Relaxed crystal structures

CdAl2O4 (Fd-3m), relaxed in PBE:
{"group": "Fd-3m", "origin": 2, "cell": {"a": 8.465}, "sites": [["Cd", "8a", 0.125, 0.125, 0.125], ["Al", "16d", 0.5, 0.5, 0.5], ["O", "32e", 0.2702, 0.2702, 0.2702]]}

CdTiO3 (R-3), relaxed in PBE:
{"group": "R-3", "cell": {"a": 5.293, "c": 15.067}, "sites": [["Cd", "6c", 0, 0, 0.3634], ["Ti", "6c", 0, 0, 0.149], ["O", "18f", 0.323, 0.0453, 0.2403]]}

CdHfO3 (R-3), relaxed in PBE:
{"group": "R-3", "cell": {"a": 5.565, "c": 15.161}, "sites": [["Cd", "6c", 0, 0, 0.3644], ["Hf", "6c", 0, 0, 0.1511], ["O", "18f", 0.3134, 0.0305, 0.2426]]}

NaCdVO4 (Cmcm), relaxed in PBE:
{"group": "Cmcm", "cell": {"a": 5.914, "b": 9.254, "c": 7.112}, "sites": [["Cd", "4a", 0, 0, 0], ["V", "4c", 0, 0.3489, 0.25], ["Na", "4c", 0, 0.681, 0.25], ["O", "8f", 0, 0.2416, 0.0571], ["O", "8g", 0.2408, 0.4607, 0.25]]}

Li2CdSiO4 (Pmn21), relaxed in PBE:
{"group": "Pmn2_1", "cell": {"a": 6.521, "b": 5.441, "c": 5.13}, "sites": [["Li", "4b", 0.2498, 0.3313, 0.995], ["Cd", "2a", 0.5, 0.8308, 0.9919], ["Si", "2a", 0, 0.8135, 0.0011], ["O", "4b", 0.2034, 0.6727, 0.8787], ["O", "2a", 0, 0.1112, 0.9253], ["O", "2a", 0.5, 0.21, 0.8223]]}

Cd2HfTiO6 (R3), relaxed in PBE:
{"group": "R3", "cell": {"a": 5.432, "c": 15.108}, "sites": [["Cd", "3a", 0, 0, 0.364], ["Cd", "3a", 0, 0, 0.6359], ["Ti", "3a", 0, 0, 0.1517], ["Hf", "3a", 0, 0, 0.8513], ["O", "9b", 0.3048, 0.0269, 0.2433], ["O", "9b", 0.6678, 0.9512, 0.7605]]}

CdTeO3 (Pnma), relaxed in PBE:
{"group": "Pnma", "cell": {"a": 6.424, "b": 8.16, "c": 5.685}, "sites": [["Cd", "4b", 0, 0, 0.5], ["Te", "4c", 0.0007, 0.25, 0.9871], ["O", "4c", 0.0803, 0.25, 0.3111], ["O", "8d", 0.1735, 0.0764, 0.8646]]}
